Relaxed crystal structures

Cs2PbSi (I41/a), relaxed in r2SCAN:
{"group": "I4_1/a", "origin": 1, "cell": {"a": 11.908, "c": 19.426}, "sites": [["Cs", "16f", 0.2305, 0.1388, 0.1278], ["Cs", "16f", 0.1032, 0.3643, 0.0059], ["Si", "16f", 0.0547, 0.9138, 0.0436], ["Pb", "16f", 0.4404, 0.8847, 0.193]]}

Cs2PbSi (P-42c), relaxed in r2SCAN:
{"group": "P-42c", "cell": {"a": 14.262, "c": 14.303}, "sites": [["Cs", "8n", 0.8451, 0.3328, 0.0956], ["Cs", "8n", 0.8461, 0.1311, 0.8163], ["Cs", "8n", 0.5676, 0.3215, 0.889], ["Cs", "8n", 0.6514, 0.0709, 0.0707], ["Si", "8n", 0.5596, 0.0602, 0.8099], ["Si", "8n", 0.936, 0.0571, 0.0587], ["Pb", "8n", 0.5678, 0.3225, 0.1665], ["Pb", "8n", 0.83, 0.4164, 0.8189]]}

Cs2PbSi (I41cd), relaxed in r2SCAN:
{"group": "I4_1cd", "cell": {"a": 12.011, "c": 19.397}, "sites": [["Cs", "16b", 0.2476, 0.1416, 0.125], ["Cs", "16b", 0.1222, 0.3828, -0.0047], ["Si", "16b", 0.0532, 0.9138, 0.0495], ["Pb", "16b", 0.1088, 0.0652, 0.9465]]}

Cs2PbSi (I-4c2), relaxed in r2SCAN:
{"group": "I-4c2", "cell": {"a": 11.973, "c": 19.539}, "sites": [["Cs", "16i", 0.2416, 0.1353, 0.1169], ["Cs", "8h", 0.3727, 0.8727, 0], ["Cs", "8e", 0.3839, 0.3839, 0.25], ["Si", "16i", 0.0545, 0.9142, 0.0438], ["Pb", "16i", 0.4385, 0.887, 0.1945]]}

Cs3RbPb2Si2 (I-4c2), relaxed in r2SCAN:
{"group": "I-4c2", "cell": {"a": 11.828, "c": 19.606}, "sites": [["Cs", "16i", 0.242, 0.1363, 0.1166], ["Cs", "8h", 0.374, 0.874, 0], ["Rb", "8e", 0.3788, 0.3788, 0.25], ["Si", "16i", 0.0551, 0.9129, 0.0435], ["Pb", "16i", 0.4381, 0.8852, 0.1946]]}

Cs2PbSi (I-42d), relaxed in r2SCAN:
{"group": "I-42d", "cell": {"a": 11.897, "c": 19.557}, "sites": [["Cs", "8d", 0.1329, 0.25, 0.125], ["Cs", "8d", 0.6534, 0.25, 0.125], ["Cs", "16e", 0.3677, 0.1064, -0.0055], ["Si", "16e", 0.9144, 0.0559, 0.0437], ["Pb", "16e", 0.1112, 0.0666, 0.5558]]}

CsRbPbSi (I41/a), relaxed in r2SCAN:
{"group": "I4_1/a", "origin": 1, "cell": {"a": 11.826, "c": 18.83}, "sites": [["Cs", "16f", 0.2296, 0.1398, 0.1288], ["Rb", "16f", 0.1073, 0.3592, 0.0065], ["Si", "16f", 0.055, 0.913, 0.0449], ["Pb", "16f", 0.44, 0.8837, 0.191]]}

Cs3RbPb2Si2 (I-4c2), relaxed in r2SCAN:
{"group": "I-4c2", "cell": {"a": 11.97, "c": 19.063}, "sites": [["Cs", "16i", 0.2443, 0.1368, 0.116], ["Rb", "8h", 0.3685, 0.8685, 0], ["Cs", "8e", 0.3848, 0.3848, 0.25], ["Si", "16i", 0.0547, 0.9145, 0.0451], ["Pb", "16i", 0.4375, 0.887, 0.1934]]}
